Relaxed point defects in YHf2AlO7 (Cmcm)

Each is one defect in a periodic cell, named by the atoms that it adds and removes. Nearby atoms may have rearranged, and its site needn't be the most stable one. Unless it was free, the lattice is the bulk crystal's, which may come from another functional.

One interstitial O atom (Al8Hf16O57Y8, charge -2), loosely relaxed in r2SCAN:
89
Lattice="-7.1554 0 6.9349 -7.1554 0 -6.9349 0 -9.9017 6.9349" pbc="T T T"
Y -7.206 -0.045 -6.829
O -5.729 -0.262 -5.326
O -7.365 -1.789 -5.139
Y -6.919 -0.022 -3.593
O -9.453 -1.361 -3.223
O -4.87 -1.288 -3.141
O -7.184 -4.194 -1.751
Hf -8.799 -2.69 -1.765
O -7.161 -1.483 -1.844
Hf -5.536 -2.679 -1.726
O -11.924 -1.349 -0.395
O -5.691 -6.154 -0.252
O -9.191 -1.266 -0.274
O -8.563 -6.24 -0.227
O -2.208 -1.312 -0.227
O -5.066 -1.228 -0.244
Y -7.205 -0.027 -0.053
Y -10.776 -4.902 0.01
Al -7.164 -4.926 -0.012
O -8.651 -3.694 0.21
O -5.825 -3.593 0.218
O -7.156 -8.272 1.728
Hf -8.781 -7.153 1.744
Hf -5.5 -7.174 1.706
O -3.508 -6.395 1.726
O -10.751 -6.336 1.735
O -7.137 -5.637 1.723
O -3.679 -3.554 1.708
O -10.758 -3.434 1.725
Hf -9.108 -2.266 1.731
Hf -5.253 -2.255 1.717
Hf -12.413 -2.164 1.684
O -7.175 -1.411 1.732
O -3.64 -0.755 1.724
O -10.501 -0.725 1.729
Hf -2.073 -2.299 1.753
O -9.306 -8.635 3.182
O -1.528 -3.759 3.239
O -12.876 -3.657 3.249
O -8.636 -3.69 3.247
O -5.786 -3.616 3.227
O -4.903 -8.515 3.29
Y -10.838 -4.886 3.446
Y -3.526 -4.999 3.466
Al -7.148 -4.934 3.462
Al -0.012 -4.945 3.466
Y -7.16 -0.016 3.507
Al -3.59 -0.001 3.455
O -8.53 -6.252 3.686
O -1.407 -6.263 3.712
O -12.875 -6.198 3.693
O -5.675 -6.169 3.694
O -9.218 -1.268 3.746
O -5.095 -1.229 3.671
Hf -9.078 -7.679 5.124
O -10.693 -6.428 5.134
O -10.684 -9.146 5.169
O -3.525 -9.142 5.215
O -7.108 -8.483 5.154
Hf -1.921 -7.662 5.234
Hf -12.321 -7.641 5.206
Hf -5.169 -7.632 5.202
O -3.54 -6.427 5.234
O -7.174 -4.201 5.197
O -3.59 -3.569 5.169
O -10.745 -3.535 5.222
Hf -8.778 -2.702 5.212
Hf -5.514 -2.673 5.179
O -7.15 -1.487 5.289
O -8.577 -6.252 6.676
O -5.719 -6.199 6.695
Al -10.68 -9.896 6.927
Al -3.587 -9.896 6.937
Y -10.634 -5.009 6.904
Al -7.164 -4.944 6.92
O -9.214 -8.637 7.125
O -11.977 -8.446 7.097
O -8.666 -3.739 7.148
O -5.741 -3.651 7.142
O -4.962 -8.575 7.165
O -2.126 -8.641 7.201
O -7.118 -8.451 8.658
Hf -8.741 -7.239 8.658
Hf -5.522 -7.207 8.665
O -7.164 -5.71 8.66
O -9.235 -8.633 10.182
O -4.992 -8.59 10.171
Al -10.669 -9.9 10.398
O -7.122 -8.492 12.189

One interstitial O atom (Al8Hf16O57Y8), loosely relaxed in r2SCAN:
89
Lattice="-7.1554 0 6.9349 -7.1554 0 -6.9349 0 -9.9017 6.9349" pbc="T T T"
O -7.178 -1.406 -5.185
O -4.786 -1.385 -3.245
O -9.395 -1.302 -3.241
O -7.142 -1.484 -1.852
O -7.162 -4.196 -1.761
Hf -8.772 -2.707 -1.771
Hf -5.508 -2.678 -1.789
O -5.739 -6.209 -0.263
O -2.169 -1.295 -0.273
O -9.229 -1.247 -0.293
O -5.044 -1.249 -0.269
O -8.596 -6.223 -0.248
O -12.148 -1.271 -0.227
Y -7.101 -0.051 -0.051
Y -10.726 -4.928 -0.009
Al -7.161 -4.932 -0.034
Al -3.568 0.001 -0.037
O -8.606 -3.678 0.193
O -5.72 -3.661 0.206
Hf -5.554 -7.147 1.609
O -7.156 -8.393 1.719
Hf -8.788 -7.187 1.698
O -10.747 -6.369 1.715
O -3.589 -6.352 1.687
O -7.168 -5.675 1.706
O -10.728 -3.475 1.711
O -3.586 -3.486 1.721
Hf -9.082 -2.277 1.686
Hf -5.207 -2.269 1.718
Hf -1.97 -2.277 1.687
O -7.143 -1.445 1.711
O -10.633 -0.809 1.687
O -3.596 -0.766 1.701
Hf -12.336 -2.231 1.76
O -4.582 -8.651 2.807
O -9.381 -8.614 3.178
O -12.88 -3.681 3.206
O -8.6 -3.701 3.212
O -5.723 -3.674 3.225
O -1.427 -3.657 3.2
Y -10.711 -4.936 3.446
Al -0.021 -4.94 3.445
Y -7.149 0.001 3.443
Al -3.646 -0.007 3.444
Y -7.547 -9.875 3.453
Al -7.148 -4.966 3.451
Y -3.622 -4.98 3.456
Al -10.569 -0.093 3.452
O -5.667 -6.24 3.647
O -12.91 -6.231 3.674
O -8.587 -6.246 3.688
O -1.49 -6.213 3.687
O -9.18 -1.294 3.67
O -5.043 -1.273 3.685
O -5.674 -8.832 3.76
O -10.739 -9.142 5.175
O -3.54 -9.127 5.151
Hf -1.953 -7.651 5.183
Hf -12.371 -7.648 5.158
Hf -9.152 -7.609 5.249
O -10.775 -6.393 5.177
O -3.593 -6.427 5.229
O -7.148 -4.203 5.19
O -10.704 -3.522 5.185
O -3.577 -3.525 5.181
Hf -8.752 -2.701 5.175
Hf -5.527 -2.691 5.204
O -7.139 -1.474 5.22
O -7.302 -8.443 5.319
Hf -5.233 -7.599 5.305
O -8.628 -6.191 6.692
O -5.755 -6.201 6.725
Y -14.269 -9.884 6.932
Al -10.725 -9.898 6.914
Y -10.703 -4.93 6.913
Al -7.166 -4.929 6.941
O -12.228 -8.617 7.085
O -9.418 -8.571 7.208
O -4.976 -8.603 7.167
O -2.124 -8.637 7.154
O -8.589 -3.669 7.155
O -5.724 -3.66 7.165
O -7.156 -8.426 8.591
Hf -8.796 -7.217 8.662
Hf -5.559 -7.192 8.677
O -7.189 -5.705 8.661
O -9.174 -8.664 10.17
O -5.053 -8.628 10.153
O -7.159 -8.466 12.122

One interstitial O atom (Al8Hf16O57Y8, charge +2), loosely relaxed in r2SCAN:
89
Lattice="-7.1554 0 6.9349 -7.1554 0 -6.9349 0 -9.9017 6.9349" pbc="T T T"
O -7.169 -1.422 -5.196
Al -10.702 -0.018 -3.47
O -9.28 -1.269 -3.214
O -4.927 -1.304 -3.206
O -7.107 -1.467 -1.759
O -7.173 -4.162 -1.735
Hf -8.742 -2.656 -1.724
Hf -5.508 -2.714 -1.704
O -5.95 -6.067 -0.782
O -8.632 -6.187 -0.199
O -12.077 -1.26 -0.206
O -5.028 -1.283 -0.206
O -2.185 -1.287 -0.24
O -9.171 -1.233 -0.224
Y -10.766 -4.905 0.008
Al -7.245 -4.871 0.02
Al -10.484 -0.017 -0.002
Y -7.058 -0.029 0.013
Al -3.594 -0.014 0.019
O -5.181 -7.01 0.072
O -8.614 -3.641 0.25
O -5.726 -3.706 0.257
O -7.073 -8.392 1.714
Hf -8.75 -7.184 1.724
O -10.716 -6.373 1.715
O -7.067 -5.692 1.711
O -3.573 -3.505 1.733
O -10.739 -3.438 1.741
Hf -5.193 -2.284 1.743
Hf -1.958 -2.28 1.737
O -3.56 -0.783 1.743
O -10.654 -0.742 1.749
Hf -9.093 -2.253 1.766
Hf -12.359 -2.231 1.833
O -7.137 -1.446 1.757
O -3.557 -6.381 1.901
Hf -5.518 -7.154 2.133
O -9.243 -8.637 3.218
O -12.873 -3.667 3.247
O -8.602 -3.67 3.238
O -5.734 -3.693 3.245
O -1.429 -3.666 3.237
O -5.013 -8.646 3.343
Y -10.686 -4.935 3.446
Y -7.238 -9.883 3.477
Al -14.292 -4.928 3.456
Al -7.189 -4.929 3.478
Y -3.371 -4.886 3.508
Al -10.679 -0.016 3.518
Y -7.207 -0.028 3.487
O -12.845 -6.235 3.572
O -8.592 -6.213 3.657
O -1.389 -6.199 3.747
O -9.241 -1.259 3.739
O -5.009 -1.287 3.711
O -5.835 -6.226 3.86
Hf -12.364 -7.66 4.941
O -10.737 -6.426 5.104
Hf -5.561 -2.745 5.108
O -10.675 -9.121 5.212
O -3.538 -9.14 5.24
O -7.16 -8.469 5.243
Hf -9.1 -7.608 5.198
Hf -1.949 -7.599 5.209
O -3.59 -6.408 5.192
O -7.187 -4.194 5.206
O -10.718 -3.555 5.239
O -3.558 -3.453 5.217
Hf -8.78 -2.708 5.23
Hf -5.19 -7.659 5.305
O -7.133 -1.486 5.261
O -8.632 -6.194 6.701
O -5.709 -6.2 6.734
Y -0.304 -9.883 6.945
Y -10.718 -5.043 6.945
Al -7.163 -4.913 6.943
O -12.363 -9.676 6.981
O -5.684 -3.598 7.129
O -5.014 -8.641 7.176
O -2.154 -8.613 7.206
O -9.348 -8.546 7.215
O -8.585 -3.663 7.188
Hf -5.528 -7.181 8.621
O -7.145 -8.423 8.678
Hf -8.758 -7.202 8.702
O -7.182 -5.677 8.658
O -4.96 -8.653 10.1
O -9.287 -8.604 10.194
O -7.158 -8.459 12.126

One interstitial O atom (Al8Hf16O57Y8, charge -1, atomic moments summing to 0.9 μB), loosely relaxed in r2SCAN:
89
Lattice="-7.1554 0 6.9349 -7.1554 0 -6.9349 0 -9.9017 6.9349" pbc="T T T"
O -7.166 -1.407 -5.195
Y -7.419 -0.002 -3.448
O -4.876 -1.331 -3.258
O -9.331 -1.274 -3.235
O -7.158 -4.253 -1.772
Hf -5.534 -2.724 -1.788
O -7.189 -1.604 -1.756
Hf -8.8 -2.742 -1.737
O -8.578 -6.237 -0.256
O -5.716 -6.225 -0.269
O -12.183 -1.282 -0.251
O -9.34 -1.275 -0.3
O -2.128 -1.273 -0.267
O -4.962 -1.319 -0.236
Al -7.154 -4.961 -0.033
O -8.572 -3.665 0.197
O -5.71 -3.685 0.186
Hf -9.1 -2.22 1.643
Hf -8.76 -7.187 1.698
Hf -5.491 -7.218 1.693
O -10.728 -6.366 1.711
O -3.567 -6.31 1.672
O -7.157 -5.695 1.702
O -10.727 -3.45 1.673
O -3.576 -3.472 1.705
Hf -5.193 -2.26 1.711
Hf -1.955 -2.267 1.693
Hf -12.346 -2.231 1.724
O -7.128 -1.413 1.659
O -3.555 -0.755 1.709
O -10.716 -0.747 1.685
O -7.133 -8.417 1.812
O -4.663 -8.454 3.048
O -9.353 -8.603 3.214
O -12.883 -3.673 3.195
O -8.593 -3.661 3.181
O -5.73 -3.675 3.196
O -1.448 -3.669 3.209
Y -3.57 -4.968 3.436
Y -10.62 -4.905 3.411
Al -7.158 -4.947 3.427
O -1.479 -6.209 3.65
O -9.237 -1.263 3.628
O -12.945 -6.26 3.65
O -8.636 -6.187 3.657
O -5.737 -6.225 3.665
O -5.004 -1.293 3.665
O -5.82 -9.591 4.911
Hf -5.198 -7.663 5.096
Hf -12.396 -7.626 5.15
O -10.797 -6.368 5.133
O -10.792 -9.132 5.163
O -3.418 -9.14 5.167
Hf -9.203 -7.6 5.214
Hf -1.934 -7.627 5.17
O -3.567 -6.424 5.179
O -7.165 -4.175 5.164
O -10.701 -3.505 5.159
O -3.616 -3.544 5.175
Hf -8.767 -2.661 5.161
Hf -5.544 -2.681 5.163
O -7.146 -1.444 5.166
O -7.306 -8.209 5.262
O -8.654 -6.16 6.664
O -5.71 -6.214 6.674
Y -6.907 -9.892 6.821
Y -14.288 -9.872 6.929
Al -10.756 -9.892 6.896
Al -3.52 -9.887 6.905
Y -3.705 -4.97 6.903
Y -10.76 -4.928 6.889
Al -7.172 -4.942 6.9
O -12.252 -8.644 7.11
O -5.726 -3.67 7.146
O -8.569 -3.639 7.143
O -4.905 -8.603 7.185
O -2.067 -8.638 7.181
O -9.451 -8.543 7.158
O -7.152 -8.41 8.53
Hf -8.794 -7.204 8.61
Hf -5.537 -7.201 8.637
O -7.178 -5.697 8.62
O -9.157 -8.638 10.123
O -5.058 -8.642 10.12
Al -10.653 -9.871 10.349
Y -7.193 -9.871 10.33
Al -3.617 -9.898 10.372
Al -7.171 -4.96 10.362
O -7.156 -8.47 12.104

One interstitial O atom (Al8Hf16O57Y8, charge +1, atomic moments summing to 0.9 μB), loosely relaxed in r2SCAN:
89
Lattice="-7.1554 0 6.9349 -7.1554 0 -6.9349 0 -9.9017 6.9349" pbc="T T T"
O -7.178 -1.409 -5.186
O -9.396 -1.301 -3.242
O -4.842 -1.263 -3.2
O -7.173 -4.191 -1.757
Hf -8.786 -2.706 -1.768
O -7.15 -1.48 -1.846
Hf -5.538 -2.696 -1.719
O -5.749 -6.194 -0.276
O -9.244 -1.256 -0.286
O -5.051 -1.25 -0.254
O -2.165 -1.292 -0.27
O -8.607 -6.22 -0.247
O -12.151 -1.266 -0.239
Y -10.715 -4.934 -0.01
Al -7.179 -4.93 -0.033
Al -10.721 -0.002 -0.024
Y -7.157 -0.038 -0.04
Al -3.567 0.001 -0.029
O -8.614 -3.679 0.198
O -5.738 -3.66 0.208
Hf -5.565 -7.119 1.567
O -7.139 -8.395 1.745
Hf -8.788 -7.195 1.703
O -10.742 -6.368 1.72
O -3.588 -6.358 1.682
O -7.17 -5.676 1.701
O -10.742 -3.475 1.716
O -3.591 -3.485 1.712
Hf -9.088 -2.29 1.697
Hf -5.209 -2.268 1.722
Hf -1.979 -2.278 1.679
Hf -12.355 -2.244 1.706
O -7.151 -1.446 1.717
O -10.654 -0.817 1.706
O -3.597 -0.765 1.705
O -4.551 -8.638 2.774
O -9.389 -8.615 3.175
O -8.594 -3.704 3.214
O -5.707 -3.716 3.228
O -1.446 -3.667 3.202
O -12.87 -3.62 3.234
Y -7.579 -9.885 3.45
Al -0.019 -4.928 3.447
Al -3.651 -0.007 3.444
Al -7.156 -4.981 3.454
Y -3.592 -4.979 3.452
Y -10.718 -4.931 3.452
Al -10.508 -0.069 3.454
O -5.561 -8.931 3.687
O -5.719 -6.338 3.65
O -12.89 -6.203 3.672
O -8.596 -6.243 3.686
O -1.481 -6.214 3.685
O -9.198 -1.306 3.68
O -5.05 -1.28 3.677
O -3.534 -9.119 5.148
O -10.732 -9.141 5.176
Hf -12.368 -7.644 5.157
Hf -9.144 -7.605 5.239
Hf -1.952 -7.641 5.187
O -10.768 -6.394 5.186
O -3.602 -6.425 5.218
O -7.147 -4.21 5.19
O -10.727 -3.497 5.182
O -3.581 -3.526 5.183
Hf -8.754 -2.703 5.181
Hf -5.531 -2.701 5.185
O -7.14 -1.479 5.216
O -7.27 -8.453 5.271
Hf -5.229 -7.603 5.338
O -8.614 -6.203 6.695
O -5.744 -6.202 6.725
Y -14.279 -9.881 6.928
Y -10.68 -4.925 6.91
Al -7.166 -4.93 6.939
O -12.222 -8.604 7.079
O -8.597 -3.675 7.149
O -9.379 -8.596 7.201
O -4.97 -8.601 7.17
O -2.119 -8.639 7.157
O -5.732 -3.654 7.164
O -7.143 -8.418 8.592
Hf -8.78 -7.213 8.658
Hf -5.549 -7.184 8.686
O -7.178 -5.691 8.663
O -9.152 -8.667 10.168
O -5.058 -8.626 10.163
Y -7.131 -9.896 10.383
O -7.157 -8.456 12.124
